Relaxed point defects in InCuMo2O8 (C2/m)

Each is one defect in a periodic cell, named by the atoms that it adds and removes. Nearby atoms may have rearranged, and its site needn't be the most stable one. Unless it was free, the lattice is the bulk crystal's, which may come from another functional.

Mo in place of one O atom (Cu5In5Mo11O39, charge -2), loosely relaxed in r2SCAN:
60
Lattice="5.8094 -2.9664 -7.0169 -4.4416 -8.8991 -0.1678 -7.5154 0 -7.5204" pbc="T T T"
O -6.145 -10.338 -13.137
O -1.531 -4.422 -12.957
Mo -5.145 -8.867 -12.91
O -4.205 -2.991 -11.441
O -4.37 -8.915 -11.349
Cu -2.427 -3.125 -11.005
Cu -2.531 -9.516 -10.893
O -4.945 -5.804 -10.732
O -0.675 -3.234 -10.469
O -0.721 -8.905 -10.377
O -3.082 -10.625 -9.296
O -2.993 -7.148 -9.176
Mo -4.171 -5.883 -9.157
Mo -8.65 -8.897 -9.104
Mo 0.3 -3.145 -9.014
O -7.216 -10.218 -8.883
O -7.712 -7.243 -8.883
Mo 0.018 -8.953 -8.807
O 1.346 -4.586 -8.803
O -7.55 -4.404 -8.846
O -3.289 -4.357 -8.827
O 1.11 -7.552 -8.569
Mo -6.217 -8.493 -8.209
O -5.399 -6.372 -7.891
O -9.838 -8.902 -7.786
O -1.262 -8.983 -7.603
O -0.755 -2.965 -7.603
In -3.521 -8.968 -7.443
O 3.49 -5.968 -7.307
In -7.586 -5.881 -7.264
In -2.934 -2.907 -7.298
In 1.357 -11.844 -7.166
In 1.367 -5.988 -7.189
O -9.749 -5.793 -7.169
O -5.149 -2.945 -7.192
O -0.753 -5.878 -7.049
O 3.665 -3.034 -6.795
Mo -6.598 -8.738 -5.971
O -7.277 -4.349 -5.867
O -2.935 -10.455 -5.774
O -2.848 -7.38 -5.832
O -2.921 -4.457 -5.8
Mo -6.258 -2.888 -5.827
O -7.742 -7.253 -5.661
Mo -1.877 -5.916 -5.687
O -2.998 -1.525 -5.706
O 1.448 -4.471 -5.64
O 1.355 -7.379 -5.506
Mo 2.495 -3.015 -5.48
O -5.124 -8.713 -4.924
O -5.329 -2.881 -4.353
Cu -3.349 -8.845 -4.234
O -1.004 -5.934 -4.161
Cu -3.461 -2.661 -4.058
Cu 0.823 -5.906 -3.823
O -1.719 -8.931 -3.259
O -1.885 -3.081 -3.136
O -4.747 -7.44 -1.658
Mo -1.106 -3.002 -1.577
O -0.121 -1.526 -1.459

Mo in place of one O atom (Cu5In5Mo11O39, charge +1, atomic moments summing to 0.9 μB), loosely relaxed in r2SCAN:
60
Lattice="5.8094 -2.9664 -7.0169 -4.4416 -8.8991 -0.1678 -7.5154 0 -7.5204" pbc="T T T"
O -5.945 -10.482 -13.009
Mo -4.969 -8.959 -13.011
O -1.511 -4.369 -12.917
O -3.963 -8.922 -11.571
Cu -2.073 -9.097 -11.486
O -3.936 -3.034 -11.445
Cu -2.039 -2.978 -11.306
O -5.118 -5.714 -10.471
O -0.646 -3.374 -10.147
O -7.694 -4.384 -9.277
Mo -8.54 -8.931 -9.182
O -7.31 -7.41 -9.051
Mo 0.101 -8.839 -8.877
Mo -4.433 -5.911 -8.894
O -2.88 -1.567 -8.845
O -3.05 -4.837 -8.664
Mo -6.025 -8.94 -8.573
O 1.058 -7.359 -8.649
Mo 0.05 -3.08 -8.586
O -4.183 -10.161 -8.536
O -4.217 -7.699 -8.522
O 1.433 -4.147 -8.3
O -9.682 -8.852 -7.835
O -1.293 -8.867 -7.79
In -11.83 -8.872 -7.72
O -5.572 -5.462 -7.65
In -7.668 -5.8 -7.639
O -9.76 -5.961 -7.436
O 3.513 -5.988 -7.432
In -3.21 -3.096 -7.362
O -1.096 -3.373 -7.309
O -5.316 -2.859 -7.298
In 1.415 -5.967 -7.068
In -3.244 -8.934 -6.993
O -0.691 -5.94 -6.836
O 3.823 -3.123 -6.764
Mo -6.518 -8.905 -6.223
O -7.404 -7.294 -6.084
O -7.539 -4.33 -6.031
Mo -6.401 -2.94 -5.901
O -3.054 -1.544 -5.861
O -2.83 -7.343 -5.662
O -3.07 -4.449 -5.689
O 1.491 -7.539 -5.572
Mo -1.904 -5.826 -5.564
O 1.678 -1.685 -5.591
O -4.85 -8.98 -5.406
O 1.628 -4.609 -5.398
Mo 2.693 -3.139 -5.42
O -5.439 -3.034 -4.451
Cu -3.583 -2.766 -4.235
Cu -3.379 -8.988 -4.127
O -1.119 -5.759 -4.014
Cu 0.68 -5.391 -3.625
O -6.295 -5.962 -3.498
O -1.712 -8.961 -3.276
O -1.993 -2.708 -3.263
Mo -1.155 -2.871 -1.75
O -4.656 -7.27 -1.531
O -0.063 -1.477 -1.521

Mo in place of one O atom (Cu5In5Mo11O39, charge -1, atomic moments summing to 0.9 μB), loosely relaxed in r2SCAN:
60
Lattice="5.8094 -2.9664 -7.0169 -4.4416 -8.8991 -0.1678 -7.5154 0 -7.5204" pbc="T T T"
O -6.142 -10.321 -13.163
O -1.54 -4.412 -12.961
Mo -5.114 -8.877 -12.943
O -4.335 -8.95 -11.383
O -4.204 -3.004 -11.446
Cu -2.423 -3.184 -11.036
Cu -2.499 -9.534 -10.931
O -4.932 -5.821 -10.731
O -0.682 -3.22 -10.457
O -0.71 -8.93 -10.4
O -3.123 -10.561 -9.277
Mo -4.176 -5.888 -9.154
Mo -8.669 -8.884 -9.058
O -3.019 -7.177 -9.134
Mo 0.288 -3.113 -9.002
O -7.689 -7.262 -8.936
O -7.541 -4.393 -8.885
O -7.234 -10.182 -8.843
Mo 0.013 -8.948 -8.821
O 1.348 -4.541 -8.792
O -3.294 -4.368 -8.819
O 1.085 -7.538 -8.586
Mo -6.185 -8.449 -8.228
O -5.428 -6.373 -7.884
O -9.859 -8.896 -7.773
O -1.265 -8.977 -7.612
O -0.776 -2.949 -7.596
In -3.473 -8.959 -7.428
O 3.483 -5.973 -7.339
In -7.571 -5.831 -7.303
In -2.939 -2.928 -7.284
In 1.315 -11.847 -7.168
In 1.36 -5.973 -7.209
O -9.712 -5.839 -7.204
O -5.14 -2.923 -7.186
O -0.765 -5.897 -7.034
O 3.633 -3.03 -6.799
Mo -6.574 -8.761 -5.896
O -7.268 -4.345 -5.867
O -2.937 -10.437 -5.756
O -2.864 -7.409 -5.78
O -2.92 -4.467 -5.78
Mo -6.259 -2.874 -5.822
O -7.686 -7.254 -5.701
Mo -1.885 -5.934 -5.67
O -2.985 -1.525 -5.691
O 1.431 -4.469 -5.64
O 1.409 -7.378 -5.533
Mo 2.478 -3.011 -5.474
O -5.141 -8.789 -4.827
Cu -3.336 -8.856 -4.25
O -5.337 -2.852 -4.346
O -0.984 -5.949 -4.164
Cu -3.472 -2.678 -4.053
Cu 0.859 -5.899 -3.891
O -1.799 -8.956 -3.169
O -1.873 -3.069 -3.166
O -4.747 -7.423 -1.644
Mo -1.108 -2.992 -1.604
O -0.131 -1.512 -1.467

Mo in place of one In atom (Cu5In4Mo11O40, charge +3), loosely relaxed in r2SCAN:
60
Lattice="5.8094 -2.9664 -7.0169 -4.4416 -8.8991 -0.1678 -7.5154 0 -7.5204" pbc="T T T"
O -5.913 -10.467 -13.411
O -1.439 -4.282 -13.154
Mo -4.981 -8.892 -13.073
O -4.2 -8.929 -11.527
O -4.401 -2.994 -11.347
Cu -2.544 -9.222 -10.724
O -5.081 -5.898 -10.556
Cu -2.73 -3.016 -10.511
O -0.721 -9.017 -10.348
O -0.835 -2.969 -10.338
Mo -8.652 -8.903 -9.255
O -3.231 -10.372 -9.023
O -7.679 -7.469 -8.952
Mo -4.208 -5.892 -9.049
O -7.625 -4.392 -9.002
Mo 0.159 -8.976 -8.855
O -3.188 -7.357 -8.927
O -3.19 -4.394 -8.927
Mo 0.172 -2.967 -8.908
O -3.247 -1.492 -8.872
O 1.203 -4.43 -8.817
O 1.199 -7.552 -8.743
O -10.072 -8.901 -8.098
O -5.341 -5.916 -7.705
O -0.996 -8.904 -7.552
O -0.893 -2.946 -7.512
Mo -7.512 -0.001 -7.521
In -3.136 -8.881 -7.437
O 3.425 -5.999 -7.417
In -7.434 -5.916 -7.427
In 1.295 -5.951 -7.283
O -9.563 -5.866 -7.292
In -3.005 -2.987 -7.271
O -5.247 -8.92 -7.196
O -5.144 -2.966 -7.154
O -0.798 -5.95 -7.008
O 3.934 -2.966 -6.609
O -7.34 -4.318 -5.963
O -7.343 -7.44 -5.894
Mo -6.3 -2.894 -5.851
O -2.896 -10.376 -5.839
Mo -6.313 -8.903 -5.801
O -2.946 -7.473 -5.783
O -2.952 -4.511 -5.781
O 1.539 -4.399 -5.755
O 1.486 -7.475 -5.709
Mo -1.93 -5.974 -5.662
O -2.91 -1.498 -5.684
Mo 2.51 -2.964 -5.453
O -5.306 -8.896 -4.371
O -5.426 -2.855 -4.354
Cu -3.414 -8.841 -4.194
O -1.052 -5.966 -4.158
Cu -3.605 -2.658 -3.969
Cu 0.694 -5.929 -3.604
O -1.743 -8.867 -3.36
O -1.941 -2.941 -3.18
O -4.698 -7.585 -1.556
Mo -1.157 -2.975 -1.635
O -0.226 -1.4 -1.298

Mo in place of one In atom (Cu5In4Mo11O40, charge +2, atomic moments summing to 0.9 μB), loosely relaxed in r2SCAN:
60
Lattice="5.8094 -2.9664 -7.0169 -4.4416 -8.8991 -0.1678 -7.5154 0 -7.5204" pbc="T T T"
O -5.927 -10.463 -13.354
Mo -4.985 -8.916 -13.064
O -1.471 -4.309 -13.112
O -4.202 -8.938 -11.514
O -4.39 -3.003 -11.361
Cu -2.535 -9.21 -10.726
O -5.079 -5.91 -10.554
Cu -2.711 -3.028 -10.537
O -0.713 -9.009 -10.347
O -0.825 -2.975 -10.326
Mo -8.639 -8.896 -9.243
O -3.228 -10.383 -9.013
O -7.648 -7.453 -8.955
Mo -4.205 -5.899 -9.046
O -7.614 -4.376 -9.016
O -3.197 -7.371 -8.914
O -3.176 -4.41 -8.937
Mo 0.175 -2.973 -8.893
O -3.21 -1.49 -8.875
Mo 0.167 -8.987 -8.846
O 1.196 -4.439 -8.805
O 1.207 -7.553 -8.73
O -10.003 -8.903 -8.093
O -5.34 -5.906 -7.704
O -0.995 -8.905 -7.54
O -0.897 -2.955 -7.5
Mo -7.511 0 -7.521
In -3.123 -8.898 -7.417
O 3.432 -5.995 -7.417
In -7.448 -5.899 -7.447
In 1.309 -5.968 -7.263
O -9.571 -5.873 -7.292
In -3.018 -2.968 -7.289
O -5.245 -8.913 -7.206
O -5.147 -2.963 -7.166
O -0.799 -5.96 -7.008
O 3.864 -2.962 -6.615
O -7.349 -4.314 -5.979
O -7.336 -7.429 -5.906
Mo -6.309 -2.881 -5.861
O -2.932 -10.378 -5.835
Mo -6.318 -8.896 -5.814
O -2.961 -7.458 -5.769
O -2.943 -4.498 -5.796
O 1.511 -4.415 -5.756
O 1.475 -7.491 -5.694
Mo -1.932 -5.967 -5.664
O -2.915 -1.486 -5.69
Mo 2.499 -2.969 -5.466
O -5.318 -8.891 -4.38
O -5.432 -2.862 -4.358
Cu -3.433 -8.833 -4.166
O -1.052 -5.952 -4.16
Cu -3.613 -2.677 -3.967
Cu 0.697 -5.927 -3.609
O -1.752 -8.86 -3.347
O -1.938 -2.931 -3.194
O -4.669 -7.558 -1.596
Mo -1.153 -2.951 -1.644
O -0.214 -1.403 -1.354

In in place of one O atom (Cu5In6Mo10O39, charge +1), loosely relaxed in r2SCAN:
60
Lattice="5.8094 -2.9664 -7.0169 -4.4416 -8.8991 -0.1678 -7.5154 0 -7.5204" pbc="T T T"
In -6.052 -11.636 -14.367
Mo -4.987 -9.083 -13.326
O -1.543 -4.489 -12.905
O -4.223 -9.246 -11.778
O -4.271 -3.087 -11.5
Cu -2.445 -9.293 -11.198
Cu -6.855 -5.858 -10.997
Cu -2.564 -3.175 -10.763
O -5.074 -5.955 -10.563
O -0.762 -8.989 -10.428
O -0.738 -3.024 -10.422
O -3.264 -10.38 -9.058
Mo -4.178 -5.899 -9.063
O -7.533 -4.325 -9.057
Mo -8.617 -8.885 -9.041
Mo 0.168 -8.919 -8.958
O -7.581 -7.424 -9.018
O -3.176 -4.399 -8.999
O 1.181 -7.449 -8.893
O -3.142 -7.337 -8.893
Mo 0.185 -2.98 -8.941
O -3.156 -1.456 -8.883
O 1.27 -4.406 -8.837
O -5.297 -5.901 -7.707
O -0.952 -8.972 -7.561
O -9.631 -8.922 -7.629
O -0.924 -2.979 -7.574
In -3.103 -8.94 -7.477
O -9.566 -5.993 -7.529
In -7.414 -5.873 -7.526
In 1.402 -5.973 -7.368
O 3.529 -5.967 -7.371
In -3.062 -2.964 -7.346
O -5.187 -2.946 -7.184
O -5.177 -8.872 -7.127
O -0.723 -5.926 -7.076
O 3.734 -3.079 -6.775
O 1.488 -7.66 -5.984
O -7.351 -4.433 -5.964
O -2.84 -10.444 -5.911
O -7.378 -7.403 -5.942
O -2.981 -4.567 -5.921
Mo -6.354 -8.889 -5.813
O -2.67 -7.557 -5.82
O 1.437 -4.538 -5.763
Mo -6.313 -2.969 -5.824
O -2.903 -1.488 -5.769
Mo -1.866 -5.942 -5.747
Mo 2.479 -3.111 -5.559
In -0.747 -9.082 -4.886
O -5.525 -8.884 -4.292
O -5.382 -2.974 -4.348
O -1.01 -5.887 -4.222
Cu -3.618 -2.742 -3.795
Cu -4.084 -8.946 -3.099
O -1.875 -2.769 -3.138
O -2.161 -8.872 -2.96
O -4.591 -7.391 -1.79
Mo -1.044 -2.848 -1.601
O -0.075 -1.346 -1.333

In in place of one O atom (Cu5In6Mo10O39, charge +3), loosely relaxed in r2SCAN:
60
Lattice="5.8094 -2.9664 -7.0169 -4.4416 -8.8991 -0.1678 -7.5154 0 -7.5204" pbc="T T T"
Mo -4.07 -7.698 -13.213
O -1.475 -4.311 -13.077
In -5.739 -10.55 -12.366
O -4.006 -8.541 -11.667
O -4.196 -3.012 -11.564
Cu -6.861 -5.91 -10.876
Cu -2.607 -9.097 -10.587
O -5.023 -5.872 -10.55
Cu -2.776 -3.006 -10.373
O -0.789 -2.866 -10.352
O -0.741 -8.982 -10.336
Mo -8.613 -8.997 -9.273
O -7.538 -7.559 -9.153
O -7.684 -4.664 -9.174
O -3.254 -10.27 -8.978
Mo -4.176 -5.883 -9.017
Mo 0.206 -8.842 -8.886
O -3.166 -7.353 -8.9
O 1.158 -7.288 -8.923
O -3.197 -1.599 -8.863
O -3.159 -4.396 -8.84
O 1.224 -4.293 -8.783
Mo 0.18 -2.865 -8.847
O -9.852 -8.929 -8.015
O -5.331 -5.883 -7.684
In -7.414 -6.138 -7.588
O -0.904 -8.817 -7.519
O -0.92 -2.919 -7.497
In -3.05 -8.825 -7.33
O 3.477 -6.163 -7.284
O -9.621 -6.023 -7.34
In 1.227 -5.844 -7.33
O -5.187 -8.856 -7.152
O -5.266 -3.024 -7.157
In -3.08 -2.976 -7.17
O -0.866 -5.867 -6.958
O 3.747 -2.939 -6.885
O -7.844 -4.231 -6.236
O -2.916 -10.38 -5.869
O -7.327 -7.391 -5.907
Mo -6.495 -2.93 -5.925
Mo -6.312 -8.885 -5.798
O 1.732 -7.296 -5.781
O 1.507 -4.398 -5.787
O -2.939 -1.413 -5.774
O -2.959 -7.415 -5.702
Mo -1.964 -5.923 -5.581
O -3.036 -4.446 -5.598
Mo 2.532 -2.963 -5.597
O -5.683 -3.089 -4.408
O -5.39 -8.938 -4.319
Cu -3.529 -8.947 -4.103
O -1.038 -5.987 -4.119
Cu -3.913 -3.502 -3.796
O -1.848 -9.041 -3.317
O -2.147 -3.183 -3.147
O -4.503 -7.273 -1.718
Mo -1.19 -3.194 -1.714
O -0.165 -1.748 -1.638
In -0.014 -0.095 -0.367

In in place of one O atom (Cu5In6Mo10O39, charge -1, atomic moments summing to 1.8 μB), loosely relaxed in r2SCAN:
60
Lattice="5.8094 -2.9664 -7.0169 -4.4416 -8.8991 -0.1678 -7.5154 0 -7.5204" pbc="T T T"
O -6.13 -10.289 -13.241
Mo -5.063 -8.879 -13.013
O -1.641 -4.411 -12.93
O -4.259 -8.971 -11.474
O -4.266 -3.032 -11.537
Cu -2.499 -9.937 -11.032
Cu -2.52 -3.267 -10.984
O -4.985 -5.807 -10.632
O -0.653 -8.99 -10.452
O -0.765 -3.073 -10.459
O -3.088 -10.491 -9.249
Mo -8.741 -8.875 -9.167
Mo -4.166 -5.753 -9.089
O -3.006 -7.072 -9.011
O -7.66 -4.497 -9.034
Mo 0.259 -3.034 -9.044
Mo 0.178 -8.954 -8.936
O 1.283 -4.545 -8.907
O -3.264 -4.201 -8.921
O -7.392 -7.581 -8.769
O -7.364 -10.132 -8.734
O 1.23 -7.52 -8.746
O -9.907 -8.867 -7.827
In -5.837 -8.826 -7.754
O -5.334 -6.035 -7.765
O -1.033 -8.939 -7.641
In -3.134 -8.841 -7.571
O -0.826 -2.814 -7.644
In -7.519 -5.921 -7.43
In 1.368 -5.996 -7.277
O 3.476 -5.967 -7.339
O -9.68 -5.893 -7.289
In -3.039 -2.881 -7.224
O -0.741 -5.944 -7.104
O -5.204 -2.899 -7.122
In 5.757 -2.971 -7.026
O 3.624 -2.993 -6.887
O -7.378 -4.364 -5.991
O -2.947 -10.388 -5.86
O -2.929 -4.551 -5.913
O -2.828 -7.47 -5.794
O -7.612 -7.316 -5.789
Mo -6.382 -2.902 -5.809
Mo -1.862 -5.964 -5.734
O 1.395 -4.442 -5.744
O 1.475 -7.36 -5.585
Mo 2.449 -2.99 -5.572
O -3.126 -1.624 -5.508
Mo -6.775 -8.886 -5.129
O -5.183 -8.96 -4.425
O -5.555 -2.907 -4.287
Cu -3.331 -8.937 -4.233
O -0.969 -5.902 -4.228
Cu 0.872 -5.894 -3.938
Cu -3.784 -2.005 -3.701
O -1.688 -8.916 -3.336
O -2.007 -2.961 -3.147
O -4.628 -7.449 -1.747
Mo -1.151 -3.022 -1.642
O -0.116 -1.585 -1.456

In in place of one O atom (Cu5In6Mo10O39, charge -3), loosely relaxed in r2SCAN:
60
Lattice="5.8094 -2.9664 -7.0169 -4.4416 -8.8991 -0.1678 -7.5154 0 -7.5204" pbc="T T T"
O -6.006 -10.455 -12.861
Mo -5.034 -8.961 -12.905
O -1.573 -4.449 -12.925
O -4.208 -3.115 -11.584
O -4.186 -8.82 -11.395
Cu -2.375 -3.038 -11.378
O -5.134 -5.749 -10.583
O -0.784 -3.275 -10.404
Cu -2.606 -8.842 -10.297
O -0.734 -8.545 -10.144
O -3.2 -10.598 -9.392
Mo -8.718 -8.911 -9.267
Mo 0.753 -8.748 -9.212
O -3.209 -7.222 -9.118
Mo -4.243 -5.807 -9.07
O -7.899 -4.788 -9.131
O -7.631 -7.503 -9.037
Mo 0.187 -3.085 -8.973
O -3.238 -1.462 -8.903
O 1.673 -7.215 -8.846
O -3.198 -4.377 -8.843
O 1.204 -4.555 -8.719
O -9.946 -8.859 -8.017
O 0.296 -9.358 -7.65
O -5.39 -5.9 -7.717
O -0.861 -2.88 -7.556
In -7.511 -6.06 -7.459
In -2.489 -8.982 -7.356
In 1.099 -11.804 -7.28
O -5.031 -8.878 -7.266
In -2.994 -2.872 -7.342
O -9.649 -6.091 -7.196
O 3.546 -5.812 -7.231
In 1.371 -5.967 -7.085
O -5.126 -2.846 -7.128
O -0.792 -6.217 -6.947
O 2.596 -2.565 -6.739
O -7.381 -4.37 -6.144
Mo -6.118 -8.885 -5.939
O -7.129 -7.409 -5.884
Mo -6.356 -2.934 -5.87
O -2.866 -4.38 -5.844
O -2.675 -1.472 -5.748
O 1.475 -7.501 -5.613
O -3.083 -7.239 -5.635
Mo -1.948 -5.896 -5.612
O 1.109 -4.612 -5.454
Mo 1.952 -3.007 -5.187
O 0.841 -1.716 -4.737
Cu -4.015 -8.625 -4.353
O -5.516 -3.015 -4.334
O -1.18 -5.884 -4.044
Cu 0.576 -5.646 -3.48
Cu -3.849 -2.858 -3.517
O -1.939 -8.899 -3.311
O -2 -2.813 -3.126
O -4.108 -7.065 -2.955
In -6.316 -8.929 -2.852
Mo -1.17 -3.168 -1.6
O 0.15 -2.056 -1.491

In in place of one O atom (Cu5In6Mo10O39, charge +2, atomic moments summing to 0.9 μB), loosely relaxed in r2SCAN:
60
Lattice="5.8094 -2.9664 -7.0169 -4.4416 -8.8991 -0.1678 -7.5154 0 -7.5204" pbc="T T T"
O -1.51 -4.454 -13.016
Mo -4.122 -7.604 -12.829
In -5.271 -10.481 -12.573
O -4.283 -8.848 -11.46
O -4.247 -3.04 -11.482
Cu -6.727 -5.996 -11.07
O -4.839 -6.079 -10.788
Cu -2.647 -8.95 -10.592
Cu -2.604 -2.974 -10.599
O -0.672 -2.858 -10.452
O -0.807 -8.866 -10.284
Mo -8.622 -9.003 -9.323
O -7.591 -7.538 -9.188
O -7.713 -4.557 -9.155
Mo -4.201 -5.94 -9.126
O -3.212 -4.452 -8.951
O -3.189 -1.608 -8.98
O -3.218 -10.301 -8.925
O -3.159 -7.359 -8.86
Mo 0.207 -2.878 -8.885
Mo 0.184 -8.85 -8.848
O 1.193 -7.352 -8.819
O 1.244 -4.311 -8.775
O -9.826 -8.981 -8.037
O -5.453 -5.918 -7.898
In -7.582 -6.082 -7.62
O -0.956 -2.949 -7.592
O -0.898 -8.864 -7.458
In -3.04 -8.84 -7.283
In 1.293 -5.847 -7.293
In -3.129 -2.998 -7.303
O -5.169 -8.884 -7.197
O 3.49 -6.092 -7.244
O -5.285 -3.109 -7.168
O -9.627 -5.967 -7.051
O -0.811 -5.903 -6.999
O 3.694 -2.934 -6.817
O -7.804 -4.33 -6.091
O -7.326 -7.429 -5.986
Mo -6.332 -8.914 -5.871
Mo -6.483 -3.03 -5.886
O -2.968 -1.435 -5.886
O -2.944 -10.347 -5.778
O 1.429 -4.343 -5.756
O -2.941 -7.37 -5.722
O -2.953 -4.434 -5.72
O 1.713 -7.145 -5.623
Mo -1.91 -5.903 -5.622
Mo 2.494 -2.944 -5.522
O -5.454 -8.974 -4.364
O -5.639 -3.129 -4.369
O -0.984 -5.917 -4.147
Cu -3.62 -8.983 -4.04
Cu -3.881 -3.291 -3.774
O -1.894 -9.002 -3.351
O -2.165 -3.044 -3.107
O -4.588 -7.335 -1.764
Mo -1.215 -3.094 -1.656
O -0.191 -1.638 -1.544
In -4.465 -8.93 -0.358

In in place of one O atom (Cu5In6Mo10O39, charge -2, atomic moments summing to 0.9 μB), relaxed in r2SCAN:
60
Lattice="5.8094 -2.9664 -7.0169 -4.4416 -8.8991 -0.1678 -7.5154 0 -7.5204" pbc="T T T"
O -1.595 -4.423 -12.959
O -6.025 -10.488 -12.922
Mo -5.043 -8.988 -12.92
O -4.229 -3.069 -11.62
O -4.225 -8.856 -11.394
Cu -2.374 -3.057 -11.391
O -5.149 -5.712 -10.574
O -0.771 -3.244 -10.417
Cu -2.645 -8.842 -10.303
O -0.76 -8.54 -10.14
O -3.086 -10.653 -9.453
Mo -8.725 -8.896 -9.27
Mo 0.747 -8.787 -9.259
O -3.251 -7.24 -9.128
Mo -4.256 -5.801 -9.067
O -7.883 -4.778 -9.127
O -7.636 -7.508 -8.989
Mo 0.224 -3.082 -9.002
O 1.675 -7.27 -8.861
O -3.272 -1.449 -8.87
O -3.185 -4.388 -8.844
O 1.208 -4.579 -8.731
O -10.035 -8.825 -8.104
O 0.281 -9.407 -7.701
O -5.391 -5.9 -7.703
O -0.834 -2.825 -7.595
In -2.459 -8.921 -7.394
In -7.498 -6.048 -7.433
In -2.974 -2.884 -7.352
O -9.63 -6.102 -7.182
O 3.519 -5.84 -7.225
O -4.97 -8.881 -7.098
In 1.36 -5.979 -7.088
In 5.495 -2.909 -7.082
O -5.117 -2.832 -7.121
O -0.788 -6.22 -6.951
O 2.55 -2.513 -6.738
O -7.376 -4.355 -6.138
O -7.118 -7.437 -5.868
O -2.853 -4.374 -5.851
Mo -6.361 -2.909 -5.882
Mo -6.112 -8.904 -5.818
O -2.683 -1.463 -5.759
O 1.473 -7.527 -5.637
O -3.083 -7.233 -5.64
Mo -1.944 -5.893 -5.615
O 1.099 -4.571 -5.469
Mo 1.906 -2.956 -5.186
O 0.774 -1.649 -4.718
O -5.54 -2.973 -4.338
Cu -3.725 -8.702 -4.24
O -1.189 -5.89 -4.042
Cu 0.565 -5.639 -3.484
Cu -3.884 -2.89 -3.487
O -1.831 -8.871 -3.373
O -2.029 -2.797 -3.099
O -4.182 -7.179 -3.006
In -6.226 -8.944 -2.799
Mo -1.185 -3.178 -1.587
O 0.107 -2.026 -1.473

In in place of one O atom (Cu5In6Mo10O39, charge -4, atomic moments summing to 0.9 μB), loosely relaxed in r2SCAN:
60
Lattice="5.8094 -2.9664 -7.0169 -4.4416 -8.8991 -0.1678 -7.5154 0 -7.5204" pbc="T T T"
Mo -5.022 -8.935 -12.921
O -1.569 -4.467 -12.931
O -5.96 -10.441 -12.83
O -4.173 -3.113 -11.612
O -4.116 -8.766 -11.446
Cu -2.329 -3.065 -11.424
O -5.146 -5.705 -10.541
O -0.783 -3.321 -10.395
Cu -2.593 -8.833 -10.29
O -0.711 -8.586 -10.141
O -3.246 -10.585 -9.405
Mo -8.703 -8.905 -9.277
Mo 0.768 -8.763 -9.176
O -7.626 -7.481 -9.06
O -3.225 -7.205 -9.113
O -7.849 -4.757 -9.118
Mo -4.253 -5.787 -9.029
Mo 0.189 -3.103 -8.969
O 1.676 -7.207 -8.851
O -3.226 -1.458 -8.915
O -3.207 -4.361 -8.796
O 1.242 -4.556 -8.729
O -9.939 -8.857 -8.04
O -5.397 -5.924 -7.674
O 0.305 -9.321 -7.596
O -0.863 -2.951 -7.552
In -2.57 -9.001 -7.379
In -7.537 -6.07 -7.444
In 1.058 -11.786 -7.314
O -9.688 -6.047 -7.26
In -3.003 -2.824 -7.292
O -4.93 -9.015 -7.219
O 3.546 -5.824 -7.217
O -5.155 -2.872 -7.16
In 1.376 -5.961 -7.088
O -0.781 -6.192 -6.967
O 2.557 -2.555 -6.756
O -7.4 -4.38 -6.123
Mo -6.159 -8.842 -5.977
O -7.307 -7.425 -5.884
O -2.922 -4.432 -5.866
Mo -6.357 -2.95 -5.873
O -2.73 -1.514 -5.717
O 1.465 -7.479 -5.595
O -3.029 -7.282 -5.636
Mo -1.941 -5.903 -5.622
O 1.112 -4.611 -5.451
Mo 1.958 -2.999 -5.183
O 0.875 -1.704 -4.693
Cu -4.022 -8.609 -4.349
O -5.5 -3.015 -4.344
O -1.185 -5.867 -4.046
Cu 0.571 -5.637 -3.481
Cu -3.837 -2.826 -3.515
O -1.913 -8.892 -3.325
O -1.986 -2.81 -3.121
In -6.311 -8.971 -3.009
O -4.057 -7.079 -2.876
Mo -1.162 -3.154 -1.592
O 0.138 -2.012 -1.482

In in place of one Cu atom (Cu4In6Mo10O40, charge +2), loosely relaxed in r2SCAN:
60
Lattice="5.8094 -2.9664 -7.0169 -4.4416 -8.8991 -0.1678 -7.5154 0 -7.5204" pbc="T T T"
In -1.669 -3.061 -14.449
Mo -4.983 -9.063 -12.916
O -6.052 -10.594 -12.833
O -1.668 -4.41 -12.662
O -4.049 -8.932 -11.456
O -4.376 -2.841 -11.479
Cu -2.229 -9.216 -11.096
In -2.385 -2.99 -10.948
O -5.172 -5.933 -10.609
O -0.521 -9.071 -10.355
O -0.399 -3.13 -10.405
Mo -8.625 -8.945 -9.303
Mo -4.234 -5.815 -9.151
O -7.722 -4.578 -9.167
O -3.162 -4.289 -9.227
O -3.115 -1.571 -9.237
O -3.132 -10.373 -8.952
O -7.598 -7.536 -8.985
O -3.209 -7.242 -8.927
Mo 0.259 -8.943 -8.804
O 1.247 -7.428 -8.753
Mo 0.347 -2.968 -8.798
O 1.37 -4.37 -8.457
O -9.791 -9.07 -8.001
O -5.366 -5.74 -7.816
O -0.961 -2.894 -7.646
O -0.959 -8.87 -7.536
In -3.076 -8.808 -7.456
In -7.512 -5.959 -7.523
In -3.115 -2.917 -7.448
O -5.193 -8.744 -7.268
O 3.488 -6.126 -7.261
O -9.659 -6.173 -7.233
In 1.371 -6.059 -7.073
O -5.247 -2.844 -7.059
O -0.748 -5.994 -6.996
O 3.692 -3.081 -6.717
O -3.073 -10.495 -6.061
O -7.428 -4.383 -6.053
O -3.002 -4.499 -6.046
O -2.939 -1.344 -6.033
Mo -6.313 -8.848 -5.914
O -7.305 -7.33 -5.872
O -2.956 -7.435 -5.782
Mo -1.967 -5.921 -5.728
Mo -6.406 -2.965 -5.748
O 1.5 -7.643 -5.622
O 1.423 -4.5 -5.566
Mo 2.387 -3.004 -5.562
O -5.41 -8.994 -4.425
O -5.562 -3.17 -4.25
O -1.186 -5.793 -4.179
Cu -3.616 -8.69 -4.058
Cu 0.529 -5.613 -3.451
Cu -3.899 -3.22 -3.461
O -1.94 -8.733 -3.289
O -2.11 -2.921 -3.086
Mo -1.204 -3.063 -1.601
O -4.515 -7.398 -1.464
O -0.141 -1.661 -1.331
